Relaxed surfaces of RbBaYWO6 (P4/nmm)

Miller indices refer to the conventional cell with roughly a = 5.9 Å, c = 8.4 Å. A slab's termination, or an adsorbate's site, needn't be the most stable one. Unless it was free, the lattice is the bulk crystal's, which may come from another functional.

A (001) slab (4 Ba, 24 O, 4 Rb, 4 W and 4 Y atoms), relaxed in r2SCAN:
40
Lattice="5.9164 0 0 0 5.9164 0 0 0 32.7051" pbc="T T F"
Rb 1.479 4.437 7.97
O 1.479 1.479 8.134
W 1.479 1.479 9.91
O 0.125 0.085 10.091
O 2.833 0.085 10.091
O 0.125 2.873 10.091
O 2.833 2.873 10.091
Y 4.437 4.437 10.157
O 1.479 1.479 12.032
Ba 4.437 1.479 12.081
Ba 1.479 4.437 12.121
O 4.437 4.437 12.228
O 3.084 3.083 14.137
O 5.791 3.083 14.137
O 3.084 5.792 14.137
O 5.791 5.792 14.137
Y 1.479 1.479 14.208
W 4.437 4.437 14.298
O 4.437 4.437 16.145
Rb 4.437 1.479 16.349
Rb 1.479 4.437 16.356
O 1.479 1.479 16.561
W 1.479 1.479 18.407
Y 4.437 4.437 18.497
O 0.125 0.125 18.568
O 2.833 0.125 18.568
O 0.125 2.833 18.568
O 2.833 2.833 18.568
O 1.479 1.479 20.477
Ba 4.437 1.479 20.584
Ba 1.479 4.437 20.624
O 4.437 4.437 20.673
Y 1.479 1.479 22.548
O 3.083 3.043 22.614
O 5.792 3.043 22.614
O 3.083 5.832 22.614
O 5.792 5.832 22.614
W 4.437 4.437 22.795
O 4.437 4.437 24.571
Rb 4.437 1.479 24.735

A (001) slab (4 Ba, 24 O, 4 Rb, 4 W and 4 Y atoms), relaxed in r2SCAN with the first 19 atoms held:
40
Lattice="5.9164 0 0 0 5.9164 0 0 0 30.809" pbc="T T F"
Y 4.437 4.437 12.214
W 1.479 1.479 12.274
O 0.116 0.116 12.373
O 2.842 0.116 12.373
O 0.116 2.842 12.373
O 2.842 2.842 12.373
O 1.479 1.479 14.269
Ba 4.437 1.479 14.363
Ba 1.479 4.437 14.363
O 4.437 4.437 14.456
O 3.074 3.074 16.353
O 5.8 3.074 16.353
O 3.074 5.8 16.353
O 5.8 5.8 16.353
Y 1.479 1.479 16.512
W 4.437 4.437 16.451
O 4.437 4.437 18.328
Rb 4.437 1.479 18.564
Rb 1.479 4.437 18.564
O 3.107 3.107 7.949
O 5.768 3.107 7.949
O 3.107 5.768 7.949
O 5.768 5.768 7.949
Y 1.479 1.479 8.079
W 4.437 4.437 8.216
O 4.437 4.437 10.019
Rb 4.437 1.479 10.086
Rb 1.479 4.437 10.086
O 1.479 1.479 10.358
O 1.479 1.479 18.824
W 1.479 1.479 20.714
Y 4.437 4.437 20.67
O 0.114 0.114 20.794
O 2.844 0.114 20.794
O 0.114 2.844 20.794
O 2.844 2.844 20.794
Ba 4.437 1.479 22.64
Ba 1.479 4.437 22.64
O 1.479 1.479 22.672
O 4.437 4.437 22.837

A (110) slab (6 Ba, 36 O, 6 Rb, 6 W and 6 Y atoms), relaxed in r2SCAN with the first 20 atoms held:
60
Lattice="8.3671 0 0 0 8.4025 0 0 0 26.5231" pbc="T T F"
O 4.184 2.212 12.134
O 0 6.191 12.134
Rb 2.092 0 12.298
Rb 6.275 0 12.298
Ba 2.092 4.201 12.298
Ba 6.275 4.201 12.298
O 0 2.212 12.462
O 4.184 6.191 12.462
O 0 0.236 14.39
W 0 2.113 14.39
Y 4.184 2.053 14.39
O 1.928 2.212 14.39
O 6.44 2.212 14.39
O 0 4.108 14.39
O 4.184 4.295 14.39
O 2.256 6.191 14.39
O 6.111 6.191 14.39
Y 0 6.35 14.39
W 4.184 6.29 14.39
O 4.184 8.166 14.39
Rb 2.092 0 7.944
Rb 6.275 0 7.944
O 0 2.401 7.982
O 4.184 6.002 7.982
Ba 2.092 4.201 8.204
Ba 6.275 4.201 8.204
O 4.184 2.309 8.279
O 0 6.094 8.279
Y 0 2.045 10.033
Y 4.184 6.357 10.033
O 4.184 0.247 10.145
W 4.184 2.127 10.123
W 0 6.276 10.123
O 0 8.155 10.145
O 2.257 2.229 10.216
O 6.11 2.229 10.216
O 1.926 6.174 10.216
O 6.441 6.174 10.216
O 4.184 4.108 10.292
O 0 4.295 10.292
Rb 2.092 0 16.491
Rb 6.275 0 16.491
O 0 2.219 16.461
Ba 2.092 4.201 16.46
Ba 6.275 4.201 16.46
O 4.184 6.183 16.461
O 4.184 2.136 16.633
O 0 6.266 16.633
W 4.184 2.108 18.432
W 0 6.294 18.432
Y 0 2.081 18.593
O 4.184 4.021 18.627
O 0 4.382 18.627
Y 4.184 6.321 18.593
O 4.184 0.261 18.74
O 2.307 2.164 18.691
O 6.06 2.164 18.691
O 1.877 6.238 18.691
O 6.49 6.238 18.691
O 0 8.142 18.74

A (111) slab (6 Ba, 36 O, 6 Rb, 6 W and 6 Y atoms), relaxed in r2SCAN:
60
Lattice="8.3671 0 0 4.1836 9.3864 0 0 0 27.1351" pbc="T T F"
O 4.136 4.291 7.236
Rb 10.516 7.966 7.808
O 2.142 4.601 8.921
W 4.154 4.748 8.911
O 8.244 0.481 9.013
O 6.093 4.562 9.001
O 4.245 0.126 9.187
Y 8.327 4.869 9.16
O 4.102 6.519 9.357
Ba 2.036 1.794 9.784
Ba 6.283 1.854 9.932
O 8.392 6.82 9.896
O 4.092 3.561 10.385
Y 4.209 8.485 10.571
W 8.374 8.542 10.74
O 8.357 3.565 10.792
O 10.309 8.536 10.858
O 6.459 8.596 10.864
O 4.215 0.859 11.738
Rb 6.275 5.709 11.741
Rb 10.458 5.694 11.719
O 8.357 1.037 11.854
O 1.916 2.758 12.538
O 6.435 2.791 12.548
O 8.374 7.661 12.557
W 8.367 2.793 12.687
Y 4.166 2.875 12.678
O 4.198 7.474 12.773
O 8.376 4.532 13.438
Ba 2.116 0.037 13.573
Ba 6.251 0.027 13.562
O 4.174 4.918 13.697
O 8.353 1.975 14.362
W 4.183 6.657 14.449
Y 8.385 6.574 14.457
O 4.177 1.789 14.578
O 6.116 6.658 14.587
O 10.634 6.691 14.597
O 4.194 8.413 15.282
Rb 6.276 3.74 15.394
Rb 2.092 3.756 15.416
O 8.335 8.591 15.397
O 2.241 0.914 16.277
O 6.092 0.854 16.271
O 4.194 5.884 16.343
W 4.177 0.908 16.395
Y 8.342 0.964 16.564
O 8.459 5.889 16.751
O 4.158 2.63 17.239
Ba 6.268 7.596 17.203
Ba 10.514 7.656 17.351
O 8.449 2.93 17.778
O 8.306 9.324 17.948
Y 4.224 4.58 17.975
O 6.457 4.888 18.134
O 4.306 8.968 18.122
W 8.396 4.702 18.224
O 10.409 4.849 18.214
Rb 2.035 1.483 19.327
O 8.415 5.158 19.9

A (210) slab (8 Ba, 48 O, 8 Rb, 8 W and 8 Y atoms), relaxed in r2SCAN:
80
Lattice="8.4025 0 0 0 13.2296 0 0 0 26.3798" pbc="T T F"
O 2.228 11.919 7.092
O 6.2 4.137 8.211
Rb 8.295 6.105 8.489
O 0.169 12.62 8.632
W 2.079 12.671 8.651
Y 6.305 12.861 8.715
Ba 4.37 6.078 8.763
O 4.145 12.508 8.809
O 2.205 1.254 8.975
O 6.023 7.941 9.191
O 6.207 1.549 9.405
O 2.368 7.876 9.361
Rb 0.015 9.801 9.617
W 6.314 3.427 9.851
O 8.197 3.382 9.94
Ba 4.21 9.852 9.896
Y 2.082 3.257 10.017
O 4.286 3.432 9.978
O 2.091 11.668 10.226
O 2.16 5.426 10.372
O 6.303 11.884 10.631
O 6.234 5.176 10.656
O 0.246 7.316 11.093
W 2.12 7.262 11.121
Y 6.384 7.336 11.224
Rb 8.379 0.729 11.263
Ba 4.271 0.764 11.271
O 4.11 7.164 11.274
O 6.169 2.72 11.816
O 2.254 9.07 11.784
O 6.151 9.473 11.918
O 2.222 2.554 12.035
O 4.315 11.333 12.402
Ba 4.26 4.685 12.546
Rb 8.372 4.667 12.549
Y 2.045 11.184 12.515
O 8.165 11.24 12.498
W 6.3 11.276 12.475
O 2.146 6.547 12.921
O 6.213 13.087 13.143
O 2.19 0.142 13.237
O 6.256 6.682 13.458
Ba 4.142 8.545 13.833
Rb 0.031 8.563 13.831
O 0.237 1.99 13.882
W 2.102 1.953 13.904
Y 6.357 2.045 13.865
O 4.088 1.896 13.978
O 6.18 10.676 14.344
O 2.251 3.756 14.462
O 6.148 4.159 14.596
O 2.234 10.51 14.564
O 4.292 6.066 15.105
Rb 0.024 12.501 15.117
Ba 4.131 12.465 15.109
Y 2.019 5.894 15.156
O 8.157 5.914 15.287
W 6.282 5.967 15.258
O 2.1 1.345 15.748
O 2.169 8.053 15.724
O 6.243 7.804 16.008
O 6.312 1.562 16.154
O 0.206 9.847 16.44
O 4.116 9.797 16.401
Y 6.32 9.973 16.363
Ba 4.192 3.378 16.484
W 2.089 9.802 16.529
Rb 8.388 3.428 16.763
O 6.034 5.353 17.018
O 2.195 11.68 16.975
O 2.379 5.289 17.189
O 6.198 11.976 17.404
O 4.258 0.721 17.57
Ba 4.033 7.152 17.617
Y 2.098 0.368 17.665
W 6.324 0.558 17.729
O 8.234 0.609 17.747
Rb 0.108 7.125 17.891
O 2.203 9.093 18.169
O 6.175 1.311 19.287
